Relaxed structures from a DFT study of interstitial H in amorphous In-Ga-Zn oxide (In:Ga:Zn = 1:2:1)

They can include metastable forms and reference structures, such as a clean host or a free molecule. Learned potentials proposed many of the starting structures, and made any amorphous part.

A periodic cell (Ga36HIn18O99Zn18, charge -1), relaxed in r2SCAN:
172
Lattice="12.8322 0 0 0 12.8322 0 0 0 12.8322" pbc="T T T"
Zn 2.084 2.35 0.043
Ga 2.258 12.173 0.049
Zn 7.545 1.505 0.054
O 6.729 7.987 0.139
O 11.86 9.076 0.315
O 9.473 7.073 0.398
O 8.75 10.16 0.384
O 5.882 10.383 0.641
O 10.602 12.445 0.628
O 4.525 0.192 0.69
O 7.724 12.543 0.73
O 12.389 6.3 0.783
O 4.264 8.171 0.846
O 6.325 2.753 0.922
Ga 10.112 2.751 0.931
O 4.323 5.361 0.99
O 1.492 3.732 1.153
O 1.606 7.763 1.215
O 2.961 10.828 1.249
Ga 7.379 9.369 1.344
In 12.462 0.098 1.428
O 1.646 0.718 1.365
O 11.752 2.153 1.479
O 7.3 5.529 1.494
Ga 4.681 11.41 1.607
Ga 9.192 11.703 1.655
In 5.586 6.849 1.944
Zn 5.05 1.639 1.985
Ga 2.306 9.286 2.031
Ga 7.259 3.803 2.132
Ga 11.887 9.45 2.104
Zn 3.139 4.364 2.184
Zn 8.824 6.581 2.234
O 8.905 2.925 2.324
Ga 0.092 3.351 2.254
In 0.325 6.538 2.733
O 7.363 8.038 2.719
O 10.643 10.714 2.676
O 3.743 2.71 2.85
O 7.735 10.575 2.842
O 0.704 9.845 2.898
O 8.737 0.113 3.059
Zn 2.38 1.353 3.068
O 11.531 7.913 3.073
O 12.194 4.725 3.21
O 2.075 5.439 3.448
O 5.146 11.166 3.39
O 3.33 8.788 3.492
O 12.436 12.759 3.535
O 6.033 0.909 3.56
Ga 7.081 12.192 3.695
O 0.718 2.41 3.842
O 6.578 3.773 3.813
O 4.856 6.198 3.792
Ga 9.137 1.689 3.868
O 9.569 6.036 3.895
Ga 7.642 9.248 4.192
Zn 3.045 6.954 4.34
Ga 11.267 11.456 4.266
O 10.648 2.58 4.445
Zn 10.691 4.55 4.534
Ga 10.417 7.567 4.484
Ga 4.498 9.697 4.557
H 1.04 12.512 4.623
Ga 12.017 1.367 4.708
In 3.813 12.75 4.652
Ga 5.85 5.12 4.871
Zn 0.631 9.294 4.858
Ga 6.134 2.138 5.014
In 1.305 4.153 4.983
O 0.931 7.346 4.952
O 9.179 8.838 5.016
O 10.403 0.019 5.103
O 7.972 1.846 5.316
O 6.132 9.085 5.261
O 7.524 11.55 5.378
O 1.621 12.493 5.407
O 11.842 10.259 5.499
O 4.068 10.913 5.86
O 5.526 3.672 6.042
O 12.47 4.904 6.004
O 3.828 7.961 5.991
O 4.981 0.974 6.104
O 6.614 6.343 6.054
O 11.13 7.428 6.159
O 2.733 5.288 6.32
O 2.123 2.653 6.415
O 12.475 1.256 6.48
O 9.505 4.415 6.491
Ga 12.786 6.712 6.52
In 9.173 12.168 6.574
Ga 5.554 7.714 6.725
O 1.371 9.726 6.693
Ga 1.45 0.951 6.83
Zn 8.921 2.642 6.798
Zn 9.784 8.797 6.925
Zn 6.699 10.582 6.861
Zn 8.224 5.784 7.03
Ga 2.827 6.974 7.218
Ga 2.796 10.729 7.168
Ga 2.852 3.904 7.517
Zn 11.185 4.455 7.454
O 8.655 10.403 7.629
In 12.516 10.381 7.653
O 2.584 12.505 7.666
O 9.258 1.043 7.839
Ga 5.905 3.574 7.841
Ga 5.109 0.569 7.918
O 1.173 7.023 7.957
O 8.732 7.401 8.022
O 6.246 8.925 8.025
O 10.993 11.794 7.986
O 6.491 1.867 8.228
O 4.406 6.819 8.204
O 6.044 11.841 8.223
In 11.456 0.923 8.37
O 7.151 4.758 8.396
O 11.694 5.967 8.534
O 11.11 9.071 8.516
O 4.272 3.677 8.61
O 11.538 3.01 8.658
O 0.885 1.317 8.833
O 3.366 9.974 8.806
O 1.779 4.224 9.092
Ga 7.553 8.273 9.223
Zn 5.208 10.419 9.222
Ga 0.433 2.97 9.447
In 9.831 10.6 9.404
O 4.107 0.77 9.471
In 10.356 7.25 9.49
O 0.628 11.177 9.548
In 7.898 1.091 9.555
In 2.176 12.677 9.747
O 8.835 2.936 9.861
In 0.42 5.88 9.902
Ga 7.915 4.502 10.031
Ga 4.795 6.934 9.967
Zn 3.444 4.003 10.338
O 6.577 7.164 10.3
O 8.974 8.838 10.374
O 11.277 1.008 10.531
O 9.156 5.788 10.533
Ga 2.608 9.651 10.501
O 8.807 12.219 10.535
In 10.667 3.067 10.852
O 12.648 3.891 10.901
O 6.139 10.066 10.863
O 3.947 8.36 11.002
O 4.155 5.638 11.06
O 6.587 0.749 11.24
O 11.628 7.003 11.202
O 10.945 10.859 11.18
O 1.004 9.144 11.294
Ga 12.776 10.681 11.255
O 3.034 11.281 11.282
In 4.526 1.024 11.483
O 1.459 6.558 11.509
O 6.921 4.576 11.572
O 2.317 0.866 11.654
Ga 10.296 12.783 11.675
O 3.883 2.981 11.923
In 7.214 11.498 11.888
In 7.772 6.427 12.088
Ga 5.284 9.005 12.249
O 9.436 1.752 12.347
Zn 10.089 9.129 12.284
Zn 5.309 4.186 12.544
Ga 0.267 7.713 12.493
O 10.329 4.237 12.671
Ga 10.895 5.984 12.655
In 3.131 6.702 12.659
O 0.457 11.707 12.696

A periodic cell (Ga36HIn18O99Zn18, charge -1), relaxed in HSE06:
172
Lattice="12.8322 0 0 0 12.8322 0 0 0 12.8322" pbc="T T T"
Ga 2.244 12.167 0.042
Zn 7.551 1.493 0.057
Zn 2.111 2.338 0.064
O 6.754 8 0.126
O 11.862 9.08 0.33
O 9.464 7.036 0.416
O 8.758 10.156 0.403
O 5.883 10.375 0.649
O 10.609 12.443 0.624
O 4.545 0.184 0.683
O 7.739 12.527 0.715
O 12.398 6.318 0.788
O 4.294 8.137 0.822
O 6.34 2.747 0.926
Ga 10.119 2.758 0.93
O 4.303 5.363 0.974
O 1.472 3.728 1.141
O 1.614 7.782 1.213
O 2.961 10.826 1.242
Ga 7.377 9.371 1.347
In 12.458 0.107 1.426
O 1.636 0.707 1.358
O 11.75 2.154 1.486
O 7.274 5.517 1.513
Ga 4.678 11.407 1.602
Ga 9.2 11.697 1.651
In 5.576 6.828 1.937
Zn 5.067 1.625 1.996
Ga 2.288 9.303 2.046
Ga 7.257 3.791 2.144
Ga 11.886 9.449 2.116
Zn 3.115 4.369 2.168
Zn 8.798 6.567 2.239
O 8.906 2.918 2.318
Ga 0.093 3.349 2.258
In 0.324 6.534 2.732
O 7.34 8.029 2.709
O 10.65 10.719 2.679
O 3.723 2.701 2.777
O 0.698 9.861 2.905
O 7.737 10.556 2.861
O 8.736 0.101 3.051
Zn 2.384 1.336 3.066
O 11.547 7.916 3.087
O 12.185 4.73 3.19
O 5.16 11.171 3.378
O 2.061 5.433 3.455
O 3.351 8.796 3.473
O 12.421 12.775 3.529
O 6.058 0.907 3.566
Ga 7.085 12.178 3.704
O 6.573 3.76 3.818
O 4.86 6.176 3.781
Ga 9.138 1.674 3.859
O 0.712 2.424 3.851
O 9.579 6.038 3.89
Ga 7.634 9.211 4.183
Zn 3.057 6.961 4.325
Ga 11.263 11.468 4.265
O 10.642 2.572 4.435
Zn 10.69 4.543 4.516
Ga 10.424 7.561 4.487
Ga 4.507 9.724 4.532
H 1.022 12.511 4.647
Ga 12.018 1.375 4.71
In 3.787 12.763 4.68
Ga 5.849 5.107 4.872
O 0.945 7.364 4.921
Zn 0.618 9.312 4.869
Ga 6.146 2.119 5.026
In 1.316 4.146 4.99
O 9.164 8.805 5.018
O 10.395 0.021 5.104
O 7.986 1.852 5.311
O 6.124 9.093 5.253
O 7.527 11.585 5.397
O 1.574 12.478 5.443
O 11.827 10.275 5.503
O 4.023 10.91 5.837
O 5.552 3.658 6.047
O 12.494 4.917 5.997
O 3.826 7.935 5.988
O 4.987 0.971 6.12
O 6.605 6.336 6.053
O 11.159 7.433 6.151
O 2.741 5.263 6.324
O 2.106 2.646 6.426
O 12.457 1.268 6.486
O 9.524 4.419 6.502
Ga 12.822 6.726 6.474
In 9.177 12.184 6.577
Ga 5.549 7.712 6.716
O 1.345 9.74 6.711
Ga 1.429 0.946 6.84
Zn 8.949 2.643 6.778
Zn 9.794 8.793 6.923
Zn 6.723 10.577 6.861
Zn 8.216 5.772 7.035
Ga 2.838 6.948 7.215
Ga 2.778 10.734 7.172
Ga 2.84 3.889 7.527
Zn 11.208 4.486 7.456
O 8.677 10.42 7.62
In 12.501 10.394 7.659
O 2.57 12.507 7.674
O 9.256 1.049 7.847
Ga 5.905 3.553 7.847
Ga 5.12 0.553 7.929
O 1.177 7.002 7.927
O 8.751 7.389 8.02
O 6.263 8.911 8.012
O 10.995 11.809 7.997
O 4.408 6.827 8.206
O 6.022 11.813 8.206
O 6.489 1.853 8.259
In 11.45 0.932 8.375
O 7.156 4.73 8.402
O 11.106 9.084 8.517
O 11.537 3.012 8.649
O 4.269 3.659 8.601
O 11.69 5.961 8.589
O 0.876 1.315 8.84
O 3.354 9.974 8.805
O 1.776 4.217 9.097
Ga 7.567 8.253 9.205
Zn 5.204 10.399 9.218
Ga 0.426 2.971 9.434
In 9.829 10.609 9.397
O 4.114 0.736 9.482
In 10.364 7.261 9.501
O 0.618 11.197 9.542
In 7.914 1.114 9.574
In 2.176 12.679 9.748
O 8.836 2.949 9.901
In 0.414 5.868 9.926
Ga 7.914 4.516 10.043
Ga 4.793 6.949 9.966
Zn 3.466 4.009 10.334
O 6.571 7.185 10.296
O 8.972 8.854 10.349
O 11.26 1.018 10.528
O 9.136 5.818 10.529
Ga 2.604 9.649 10.5
O 8.806 12.227 10.536
In 10.677 3.068 10.855
O 12.645 3.885 10.888
O 6.121 10.096 10.879
O 4.135 5.659 11.046
O 3.953 8.375 10.997
O 6.589 0.747 11.239
O 11.618 7.013 11.22
Ga 12.78 10.698 11.242
O 10.946 10.863 11.168
O 0.993 9.155 11.282
O 3.004 11.279 11.276
In 4.53 1.015 11.482
O 1.454 6.577 11.508
O 6.911 4.613 11.572
O 2.333 0.859 11.657
Ga 10.289 12.793 11.678
O 3.905 2.97 11.908
In 7.21 11.505 11.883
In 7.777 6.447 12.082
Ga 5.3 9.001 12.247
Zn 10.111 9.179 12.278
O 9.443 1.753 12.357
Ga 0.267 7.729 12.497
Zn 5.317 4.175 12.561
In 3.131 6.71 12.647
O 10.359 4.233 12.665
Ga 10.901 5.99 12.672
O 0.443 11.719 12.69
